Relaxed surfaces of GdAu3O6 (R-3)

Miller indices refer to the conventional cell with roughly a = 10.6 Å, c = 3.9 Å. A slab's termination, or an adsorbate's site, needn't be the most stable one. Unless it was free, the lattice is the bulk crystal's, which may come from another functional.

A (10-11) slab (18 Au, 6 Gd and 36 O atoms, net moment 42 μB), relaxed in r2SCAN with the first 24 atoms held:
60
Lattice="6.7041 0 0 0 10.6533 0 0 0 26.3918" pbc="T T F"
Au 1.76 0 11.361
Gd 5.112 0 11.361
Gd 1.76 5.327 11.361
Au 5.112 5.327 11.361
O 6.545 4.014 11.794
O 3.193 9.341 11.794
O 4.336 2.032 12.29
O 0.984 7.359 12.29
O 2.211 0.72 13.198
Au 2.64 2.663 13.196
Au 5.993 2.663 13.196
O 3.07 4.607 13.194
O 5.563 6.046 13.198
Au 2.64 7.99 13.196
Au 5.993 7.99 13.196
O 6.422 9.934 13.194
O 0.945 3.295 14.102
O 4.297 8.621 14.102
O 5.44 1.312 14.598
O 2.088 6.639 14.598
Au 0.169 0 15.031
Gd 3.521 0 15.031
Gd 0.169 5.327 15.031
Au 3.521 5.327 15.031
O 4.755 8.944 7.754
O 1.601 3.984 8.149
O 6.058 2.547 8.256
Gd 6.036 10.45 8.262
O 2.521 7.299 8.54
Au 6.496 4.645 8.563
Au 4.182 7.906 9.345
O 4.388 0.742 9.39
Au 1.107 2.513 9.397
Au 4.377 2.726 9.417
Au 0.948 8.061 9.412
O 1.46 9.98 9.444
O 4.645 4.734 9.456
O 0.378 6.172 9.679
O 5.866 8.873 10.097
O 2.692 2.996 10.46
O 0.306 1.22 10.756
O 3.671 6.654 10.942
O 1.61 9.326 15.449
O 4.974 4.106 15.636
O 2.589 2.33 15.932
O 6.119 7.107 16.295
O 4.903 9.808 16.713
O 0.636 0.593 16.936
O 3.821 6 16.948
Au 0.904 2.6 16.975
Au 4.174 2.813 16.994
O 0.893 4.585 17.001
Au 4.333 7.919 16.979
Au 1.099 8.074 17.047
Au 5.489 0.681 17.829
O 2.76 8.681 17.851
O 5.927 2.78 18.135
Gd 5.949 5.53 18.13
O 3.68 1.343 18.243
O 0.526 7.036 18.638

A (13-41) slab (15 Au, 5 Gd and 30 O atoms, net moment 33.8 μB), relaxed in r2SCAN with the first 20 atoms held:
50
Lattice="6.7041 0 0 -0.1686 9.0701 0 0 0 26.9315" pbc="T T F"
O 4.493 4.035 11.472
O 4.168 0.284 11.932
O 2.368 2.53 12.001
Gd 3.184 5.942 11.967
Au 6.536 5.942 11.967
O 1.874 7.848 12.461
O 1.264 4.82 12.775
Au 0.712 2.892 13.045
Au 4.064 2.892 13.045
O 0.159 0.964 13.315
O 6.085 7.006 13.628
O 5.76 3.255 14.088
Au 1.423 8.913 14.122
Gd 4.775 8.913 14.122
O 3.959 5.501 14.157
O 3.634 1.749 14.617
O 2.856 7.791 14.93
Au 2.303 5.863 15.2
Au 5.655 5.863 15.2
O 1.751 3.935 15.47
O 5.623 6.624 8.275
Au 4.073 5.62 8.814
O 2.849 4.01 9.184
O 2.886 1.239 9.324
Au 0.624 6.622 9.26
O 0.616 8.726 9.727
Au 4.228 2.748 9.885
O 2.509 6.604 9.897
Gd 1.224 2.786 10.05
O 0.238 4.876 10.215
O 5.918 1.78 10.304
Au 5.57 8.943 10.776
Au 2.311 9.054 10.878
O 5.093 7.045 11.181
O 1.127 0.892 15.847
O 0.671 6.216 16.242
Au 3.14 2.799 16.317
O 5.498 8.518 16.384
O 4.963 4.661 16.662
Gd 0.035 3.071 16.869
O 4.593 1.799 17.24
Au 0.521 8.739 17.365
Au 3.898 8.948 17.483
O 2.212 3.597 17.888
O 3.691 7.007 17.877
Au 5.385 5.959 18.175
Gd 1.804 5.771 18.282
O 2.328 0.103 18.389
O -0.005 4.556 18.597
O 0.087 7.358 18.845

A (21-31) slab (24 Au, 8 Gd and 48 O atoms, net moment 54 μB), relaxed in r2SCAN with the first 36 atoms held:
80
Lattice="9.0716 0 0 -2.9408 10.9933 0 0 0 25.895" pbc="T T F"
O -0.58 4.311 11.32
O 2.485 9.807 11.32
O 7.737 0.093 11.615
Au 5.819 0.74 11.633
Gd 2.816 3.489 11.633
O 4.747 4.854 11.588
O 1.731 5.59 11.615
Au -0.187 6.237 11.633
Gd 5.882 8.985 11.633
O -1.259 10.351 11.588
O 3.902 1.387 11.651
O 0.886 2.123 11.678
O 6.967 6.884 11.651
O 3.951 7.619 11.678
O 6.213 2.666 11.946
O 0.207 8.163 11.946
Au 2.754 0.406 12.948
Au -0.249 3.154 12.948
Au 5.819 5.902 12.948
Au 2.816 8.65 12.948
O 2.361 3.641 13.949
O 5.426 9.138 13.949
O 7.688 4.185 14.217
O 4.672 4.92 14.244
O 1.681 9.682 14.217
O -1.335 10.417 14.244
Au 8.76 0.071 14.262
O 6.843 0.718 14.28
O 3.827 1.454 14.307
Gd 5.757 2.819 14.262
Au 2.754 5.568 14.262
O 0.836 6.215 14.28
O 6.892 6.95 14.307
Gd -0.249 8.316 14.262
O 0.082 1.997 14.575
O 3.147 7.494 14.575
O 4.624 0.395 8.518
O -0.496 10.178 8.497
Au -2.471 10.44 8.451
Au 6.019 1.762 8.567
O 0.828 1.629 8.664
O -1.295 6.17 8.729
Au 2.805 1.175 8.823
O 5.305 4.984 8.791
O 7.693 0.051 8.93
O 2.059 5.459 8.925
Au 5.928 6.803 8.85
O 4.032 7.502 8.927
O 7.312 3.185 8.987
Gd -0.044 4.574 9.05
Gd 2.816 9.453 9.096
O 1.113 8.21 9.181
O 6.325 8.694 9.343
O 2.97 3.024 9.481
Au -0.286 1.169 10.331
Au 5.953 3.944 10.323
Au 2.938 6.518 10.288
Au -0.115 9.234 10.302
Au 2.659 2.43 15.561
Au 5.758 7.997 15.565
Au 2.824 10.742 15.618
Au -0.368 5.172 15.669
O -0.039 8.498 16.417
Gd 2.259 7.832 16.697
O 4.47 8.902 16.683
O 6.687 0.945 16.923
Gd -0.218 1.721 16.855
O 1.414 3.269 16.901
O 7.267 4.264 16.886
Au -0.063 10.442 16.942
O 0.968 0.05 16.953
O 6.559 6.965 17.002
O 0.942 5.941 17.071
O 3.18 1.403 17.215
O 1.855 9.996 17.176
Au 5.282 2.278 17.409
Au 5.553 5.385 17.385
Au 2.543 4.794 17.46
O 3.76 6.351 17.757
O 4.301 3.894 18.035

A (21-31) slab (24 Au, 8 Gd and 48 O atoms, net moment 54 μB), relaxed in r2SCAN with the first 36 atoms held:
80
Lattice="9.0716 0 0 -2.9408 10.9933 0 0 0 25.895" pbc="T T F"
O -0.58 4.311 11.32
O 2.485 9.807 11.32
O 7.737 0.093 11.615
Au 5.819 0.74 11.633
Gd 2.816 3.489 11.633
O 4.747 4.854 11.588
O 1.731 5.59 11.615
Au -0.187 6.237 11.633
Gd 5.882 8.985 11.633
O -1.259 10.351 11.588
O 3.902 1.387 11.651
O 0.886 2.123 11.678
O 6.967 6.884 11.651
O 3.951 7.619 11.678
O 6.213 2.666 11.946
O 0.207 8.163 11.946
Au 2.754 0.406 12.948
Au -0.249 3.154 12.948
Au 5.819 5.902 12.948
Au 2.816 8.65 12.948
O 2.361 3.641 13.949
O 5.426 9.138 13.949
O 7.688 4.185 14.217
O 4.672 4.92 14.244
O 1.681 9.682 14.217
O -1.335 10.417 14.244
Au 8.76 0.071 14.262
O 6.843 0.718 14.28
O 3.827 1.454 14.307
Gd 5.757 2.819 14.262
Au 2.754 5.568 14.262
O 0.836 6.215 14.28
O 6.892 6.95 14.307
Gd -0.249 8.316 14.262
O 0.082 1.997 14.575
O 3.147 7.494 14.575
Au 5.927 1.904 8.435
O 4.565 0.536 8.518
O -0.442 10.248 8.51
Au -2.433 10.363 8.48
O 0.715 1.607 8.61
O -1.298 5.91 8.748
Au 2.703 1.277 8.817
O 5.221 4.986 8.827
O 1.959 5.72 8.864
Au 5.988 6.754 8.88
O 7.283 3.224 8.955
O 4.123 7.596 8.994
O 4.8 10.893 8.974
Gd 0.198 4.278 9.143
Gd 2.8 9.55 9.066
O 1.128 8.257 9.152
O 2.517 3.198 9.44
O 6.546 8.608 9.377
Au 8.759 1.13 10.315
Au 5.934 3.947 10.329
Au 2.94 6.586 10.287
Au -0.08 9.266 10.308
Au 2.659 2.429 15.561
Au 5.759 7.996 15.565
Au 2.825 10.741 15.618
Au -0.368 5.171 15.67
O -0.039 8.498 16.417
Gd 2.258 7.831 16.697
O 4.47 8.901 16.682
O 6.688 0.943 16.924
Gd -0.217 1.72 16.856
O 1.414 3.268 16.902
O 7.267 4.264 16.886
Au -0.063 10.442 16.942
O 0.968 0.049 16.953
O 6.56 6.965 17.003
O 0.943 5.939 17.072
O 3.18 1.403 17.214
O 1.855 9.996 17.176
Au 5.284 2.277 17.408
Au 5.554 5.385 17.384
Au 2.545 4.793 17.459
O 3.76 6.351 17.756
O 4.303 3.893 18.033
